Relaxed surfaces of PbSnGa15Sb15 (R3m)

Miller indices refer to the conventional cell with roughly a = 17.4 Å, c = 10.6 Å. A slab's termination, or an adsorbate's site, needn't be the most stable one. Unless it was free, the lattice is the bulk crystal's, which may come from another functional.

A (10-11) slab (30 Ga, 2 Pb, 30 Sb and 2 Sn atoms), relaxed in r2SCAN+rVV10 with the first 31 atoms held:
64
Lattice="10.6397 0 0 -3.5459 10.0314 0 0 0 29.6679" pbc="T T F"
Ga 3.556 1.221 11.579
Sb 6.208 1.26 11.575
Ga -0.034 3.76 11.579
Sb -0.881 6.273 11.575
Ga 7.117 6.287 11.554
Ga 3.556 8.806 11.554
Sb 6.206 8.777 11.589
Pb 3.494 4.941 13.624
Ga 0.001 0.002 13.737
Sb 2.651 0.002 13.753
Sb -0.881 2.5 13.753
Ga 7.117 2.475 13.756
Sb 6.371 5.025 13.77
Ga -0.038 7.535 13.756
Sb 2.614 7.682 13.77
Ga 3.556 1.216 15.937
Sb 6.206 1.261 15.929
Ga -0.038 3.758 15.937
Sb -0.88 6.272 15.929
Sb 6.22 8.796 15.898
Ga 7.113 6.295 15.969
Ga 3.564 8.804 15.969
Sb 2.614 3.697 16.071
Ga 0.01 0.015 18.069
Ga 7.095 2.493 18.091
Sb 9.745 2.507 18.1
Ga 3.564 5.04 18.143
Sb 6.22 4.984 18.1
Ga -0.014 7.52 18.091
Sb 2.626 7.525 18.1
Sb -0.884 10.023 18.1
Sb 6.281 1.417 6.997
Sb 2.744 3.881 6.952
Sb -0.757 6.394 6.997
Sb 6.327 8.947 7.033
Ga 3.773 1.593 7.77
Ga 0.245 4.088 7.77
Ga 7.379 6.643 7.769
Ga 3.804 9.171 7.769
Ga 7.031 2.471 9.333
Ga 3.532 4.995 9.271
Ga -0.014 7.452 9.333
Sb 6.187 4.995 9.421
Sb 2.648 7.498 9.421
Ga 7.073 10.003 9.372
Sb 9.68 2.465 9.451
Sb -0.902 9.948 9.451
Sn 2.557 3.616 11.275
Sn 6.075 8.59 20.032
Sb 6.198 1.215 20.239
Sb -0.92 6.249 20.239
Ga 3.545 1.236 20.289
Sb 2.639 3.732 20.262
Ga -0.016 3.755 20.289
Ga 7.059 6.188 20.33
Ga 3.482 8.718 20.33
Ga 7.312 2.886 21.922
Ga 3.797 5.369 21.938
Ga 0.284 7.856 21.922
Pb 0.177 0.251 21.975
Sb 2.964 0.194 22.697
Sb -0.805 2.859 22.697
Sb 6.301 5.165 22.69
Sb 2.77 7.662 22.69

A (10-11) slab (30 Ga, 2 Pb, 30 Sb and 2 Sn atoms), relaxed in r2SCAN+rVV10 with the first 32 atoms held:
64
Lattice="10.6397 0 0 -3.5459 10.0314 0 0 0 29.7986" pbc="T T F"
Pb 3.494 4.941 11.454
Ga 0.001 0.002 11.566
Sb 2.651 0.002 11.583
Sb -0.881 2.5 11.583
Ga 7.117 2.475 11.585
Sb 6.371 5.025 11.599
Ga -0.038 7.535 11.585
Sb 2.614 7.682 11.599
Sb 6.22 8.796 13.728
Ga 3.556 1.216 13.767
Sb 6.206 1.261 13.758
Ga -0.038 3.758 13.767
Sb -0.88 6.272 13.758
Ga 7.113 6.295 13.799
Ga 3.564 8.804 13.799
Sb 2.614 3.697 13.9
Ga 0.01 0.015 15.898
Ga 7.095 2.493 15.921
Sb 9.745 2.507 15.929
Sb 6.22 4.984 15.929
Ga -0.014 7.52 15.921
Sb 2.626 7.525 15.929
Sb -0.884 10.023 15.929
Ga 3.564 5.04 15.972
Sn 6.095 8.618 17.822
Ga 3.572 1.273 18.072
Sb 6.213 1.258 18.093
Ga 0.01 3.792 18.072
Sb 2.66 3.762 18.106
Ga 7.104 6.238 18.097
Sb -0.884 6.277 18.093
Ga 3.514 8.777 18.097
Sb 2.755 0.083 6.977
Sb -0.84 2.625 6.977
Sb 6.353 5.219 7.017
Sb 2.803 7.729 7.017
Ga 0.242 0.342 7.746
Ga 7.315 2.877 7.739
Ga 3.81 5.387 7.708
Ga 0.274 7.856 7.739
Sn 2.531 3.579 9.098
Ga 3.506 1.162 9.326
Ga -0.073 3.693 9.326
Ga 7.109 6.261 9.341
Ga 3.534 8.789 9.341
Sb 6.164 1.242 9.436
Sb -0.883 6.226 9.436
Sb 6.185 8.746 9.447
Sb 6.175 4.974 20.241
Sb 2.632 7.48 20.241
Pb 6.993 9.888 20.249
Ga 7.031 2.466 20.33
Sb 9.688 2.634 20.27
Ga 3.518 4.975 20.325
Ga -0.018 7.45 20.33
Sb -0.745 10.012 20.27
Ga 3.866 1.655 21.972
Ga 0.272 4.196 21.972
Ga 7.305 6.567 21.987
Ga 3.758 9.076 21.987
Sb 6.38 1.41 22.702
Sb 2.793 3.95 22.696
Sb -0.797 6.485 22.702
Sb 6.227 8.805 22.893

A (01-12) slab (45 Ga, 3 Pb, 45 Sb and 3 Sn atoms), relaxed in r2SCAN+rVV10 with the first 48 atoms held:
96
Lattice="10.6397 0 0 0 17.3741 0 0 0 30.7131" pbc="T T F"
Ga 7.053 2.181 12.226
Ga 7.102 6.488 12.201
Sb 9.754 6.524 12.216
Ga 7.102 10.886 12.201
Sb 9.754 10.85 12.216
Ga 7.053 15.193 12.226
Sb 9.706 2.301 12.312
Sb 9.706 15.073 12.312
Sn 6.093 8.687 13.153
Ga 3.565 0 13.523
Sb 6.212 0 13.476
Sb 6.197 4.346 13.474
Ga 3.547 4.354 13.459
Ga 3.512 8.687 13.47
Ga 3.547 13.02 13.459
Sb 6.197 13.028 13.474
Sb 2.672 2.201 14.712
Ga 0.024 6.486 14.712
Sb 2.665 6.509 14.723
Ga 0.024 10.888 14.712
Sb 2.665 10.865 14.723
Sb 2.672 15.173 14.712
Ga 0.017 2.173 14.778
Ga 0.017 15.201 14.778
Pb 7.04 8.687 15.832
Ga 7.078 0 15.973
Sb 9.718 0 15.983
Ga 7.102 4.305 15.972
Sb 9.752 4.347 15.987
Sb 9.917 8.687 16
Sb 9.752 13.027 15.987
Ga 7.102 13.069 15.972
Ga 3.556 2.199 17.217
Sb 6.208 2.163 17.232
Ga 3.508 6.506 17.243
Ga 3.508 10.868 17.243
Ga 3.556 15.175 17.217
Sb 6.208 15.211 17.232
Sb 6.16 6.386 17.328
Sb 6.16 10.988 17.328
Sn 2.547 0 18.169
Ga 10.606 0 18.487
Ga 0.001 4.333 18.476
Sb 2.651 4.341 18.49
Ga 0.019 8.687 18.539
Sb 2.666 8.687 18.493
Ga 0.001 13.041 18.476
Sb 2.651 13.033 18.49
Sb 2.637 7.227 7.148
Sb 2.637 10.147 7.148
Ga 0.254 6.519 7.928
Ga 0.254 10.855 7.928
Sb 9.954 4.123 8.337
Sb 9.954 13.251 8.337
Sb 9.567 8.687 8.485
Ga 7.444 4.306 9.055
Ga 7.079 8.687 9.084
Ga 7.444 13.068 9.055
Sb 6.465 1.933 9.591
Sb 6.465 15.441 9.591
Sb 6.045 6.413 9.683
Ga 3.362 6.597 9.653
Ga 3.362 10.777 9.653
Sb 6.045 10.961 9.683
Ga 3.96 2.186 10.252
Ga 3.96 15.188 10.252
Pb 10.262 0 10.418
Sb 2.631 4.369 10.927
Ga 10.597 4.353 10.942
Sb 2.631 13.005 10.927
Ga 10.597 13.021 10.942
Sb 2.649 0 10.981
Sb 2.577 8.687 11.05
Ga 10.578 8.687 11.004
Ga 7.243 2.315 19.685
Sb 9.73 6.477 19.657
Sb 9.73 10.898 19.657
Ga 7.243 15.059 19.685
Sb 9.915 2.182 19.899
Ga 7.056 6.435 19.85
Ga 7.056 10.939 19.85
Sb 9.915 15.192 19.899
Pb 4.418 0 20.389
Ga 3.912 4.929 20.729
Ga 3.912 12.445 20.729
Ga 3.635 8.687 20.937
Sb 7.025 0 21.21
Sb 6.457 8.687 21.173
Sb 6.379 4.293 21.295
Sb 6.379 13.081 21.295
Ga 0.158 7.23 21.945
Ga 0.158 10.144 21.945
Sb 2.728 6.586 22.415
Sb 2.728 10.788 22.415
Sn 8.934 8.687 23.231
Ga 4.562 8.687 23.637

A (10-10) slab (45 Ga, 3 Pb, 45 Sb and 3 Sn atoms), relaxed in r2SCAN+rVV10 with the first 48 atoms held:
96
Lattice="10.6416 0 0 0 17.3741 0 0 0 30.7178" pbc="T T F"
Ga 0.05 0 12.225
Sb 7.983 4.34 12.222
Ga 10.626 4.354 12.23
Sb 7.968 8.687 12.19
Ga 10.625 8.687 12.193
Sb 7.983 13.035 12.222
Ga 10.626 13.02 12.23
Sb 8.05 0 12.373
Sb 4.503 6.386 13.403
Sb 4.503 10.988 13.403
Sb 4.429 2.163 13.48
Ga 7.086 2.201 13.505
Ga 7.145 6.514 13.477
Ga 7.145 10.86 13.477
Sb 4.429 15.211 13.48
Ga 7.086 15.173 13.505
Sb 0.889 0 14.736
Ga 3.532 0 14.72
Sb 0.881 4.346 14.723
Ga 3.538 4.305 14.743
Sn 0.544 8.687 14.732
Pb 3.386 8.687 14.732
Sb 0.881 13.028 14.723
Ga 3.538 13.069 14.743
Ga 10.633 2.181 15.946
Ga 10.633 15.193 15.946
Sb 7.976 2.178 15.992
Sb 7.968 6.486 16.002
Ga 10.625 6.488 16.001
Sb 7.968 10.888 16.002
Ga 10.625 10.886 16.001
Sb 7.976 15.196 15.992
Sb 4.421 0 17.205
Ga 7.078 0 17.208
Sb 4.436 4.347 17.237
Ga 7.079 4.333 17.245
Ga 7.145 8.687 17.241
Sb 4.436 13.027 17.237
Ga 7.079 13.041 17.245
Sb 4.503 8.687 17.388
Sb 0.956 2.301 18.419
Sb 0.956 15.073 18.419
Ga 3.598 2.173 18.492
Sb 0.881 6.524 18.495
Ga 3.538 6.486 18.521
Sb 0.881 10.85 18.495
Ga 3.538 10.888 18.521
Ga 3.598 15.201 18.492
Sb 0.469 8.687 6.991
Sb 7.767 6.479 8.205
Ga 2.685 8.687 8.201
Sb 7.767 10.895 8.205
Ga 10.252 6.924 8.836
Ga 10.252 10.45 8.836
Sb 4.247 4.261 9.411
Sb 4.247 13.113 9.411
Pb 7.395 0 9.511
Ga 7.212 8.687 9.614
Ga 6.718 4.863 9.998
Sb 4.514 8.687 9.953
Ga 6.718 12.511 9.998
Sn 4.623 0 10.364
Sb 0.682 2.193 10.799
Sb 0.682 15.181 10.799
Ga 3.597 6.327 10.913
Ga 3.597 11.047 10.913
Ga 3.333 2.276 11.001
Sb 0.927 6.5 11.029
Sb 0.927 10.874 11.029
Ga 3.333 15.098 11.001
Sn 8.11 0 19.69
Ga 0.027 8.687 19.677
Sb 8.024 8.687 19.67
Ga 0.026 4.348 19.769
Sb 7.994 4.361 19.775
Ga 0.026 13.026 19.769
Sb 7.994 13.014 19.775
Pb 0.397 0 20.317
Ga 6.741 2.107 20.447
Ga 6.741 15.267 20.447
Sb 4.581 6.42 21.011
Ga 7.272 6.576 21.038
Ga 7.272 10.799 21.038
Sb 4.581 10.954 21.011
Sb 4.207 1.943 21.108
Sb 4.207 15.431 21.108
Ga 3.169 4.283 21.617
Ga 3.524 8.687 21.597
Ga 3.169 13.091 21.617
Sb 1.033 8.687 22.195
Sb 0.668 4.12 22.379
Sb 0.668 13.254 22.379
Ga 10.359 6.512 22.768
Ga 10.359 10.862 22.768
Sb 7.976 7.226 23.542
Sb 7.976 10.148 23.542
